Relaxed structures from a DFT study of a free-standing (110) film of 10 cation layers cut from rock salt (Fm-3m) MgO; 2×2 cell, with 2 × (O added as a peroxide) on each face per 50 Å² cell

They can include metastable forms, forms that only their symmetry keeps from distorting, and reference structures, such as a clean host or a free molecule. Many lattices were held, and may come from another functional. Learned potentials proposed many of the starting structures, and made any amorphous part.

A film (40 Mg and 44 O atoms), relaxed in r2SCAN+rVV10:
84
Lattice="5.9211 0 0 0 8.3737 0 0 0 29.2" pbc="T T F"
O 1.235 0.991 6.987
O 4.196 3.199 6.987
Mg 5.304 1.646 7.588
Mg 2.344 2.545 7.588
O 1.533 4.271 7.977
O 4.42 4.326 7.954
O 1.46 8.238 7.954
O 4.494 8.294 7.977
Mg 1.476 6.191 8.082
Mg 4.437 6.373 8.082
Mg 3.01 0.116 9.344
Mg 0.05 4.075 9.345
O 2.936 2.133 9.444
O 5.897 2.058 9.444
O 2.957 6.312 9.397
O 5.917 6.252 9.397
Mg 2.96 4.192 9.482
Mg 5.921 8.372 9.481
Mg 1.469 2.088 10.85
Mg 4.43 2.103 10.849
O 1.478 4.206 10.913
O 4.446 4.212 10.888
Mg 1.481 6.282 10.939
Mg 4.442 6.281 10.94
O 1.485 8.352 10.887
O 4.438 8.358 10.912
Mg 2.959 0.01 12.367
Mg 5.918 0.014 12.386
O 2.958 2.094 12.372
O 5.918 2.096 12.373
Mg 2.957 4.175 12.39
Mg 5.92 4.18 12.371
O 2.96 6.278 12.382
O 5.92 6.286 12.381
Mg 4.439 2.097 13.848
O 1.479 0 13.856
O 4.438 0 13.86
Mg 1.478 2.098 13.851
O 1.478 4.19 13.864
O 4.439 4.189 13.859
Mg 1.478 6.279 13.866
Mg 4.439 6.279 13.869
Mg 2.959 0.004 15.33
Mg 5.919 0.004 15.333
O 2.958 2.094 15.335
O 5.92 2.094 15.34
Mg 5.919 4.187 15.349
O 2.959 6.283 15.344
O 5.919 6.283 15.339
Mg 2.958 4.186 15.352
O 4.44 0.005 16.818
Mg 1.48 2.104 16.829
Mg 4.438 2.108 16.809
O 1.478 4.188 16.827
O 4.438 4.189 16.826
Mg 1.477 6.269 16.813
Mg 4.44 6.274 16.832
O 1.48 8.372 16.817
Mg 0.001 0.003 18.26
Mg 2.962 0.002 18.26
O 0.005 2.072 18.312
O 2.959 2.078 18.287
O 2.966 6.305 18.313
O 5.919 6.3 18.288
Mg 2.95 4.197 18.35
Mg 5.911 4.181 18.35
Mg 4.441 2.092 19.717
Mg 1.48 6.286 19.719
O 1.477 0.033 19.802
O 1.457 4.227 19.756
O 4.417 4.151 19.756
O 4.437 8.346 19.802
Mg 1.531 2.21 19.854
Mg 4.492 6.168 19.855
Mg 2.957 0.093 21.117
Mg 5.918 8.285 21.117
O 3.014 2.014 21.222
O 5.901 1.959 21.246
O 0.054 6.365 21.223
O 2.941 6.42 21.246
Mg 3.825 3.74 21.611
Mg 0.865 4.638 21.612
O 5.677 3.085 22.212
O 2.717 5.293 22.213
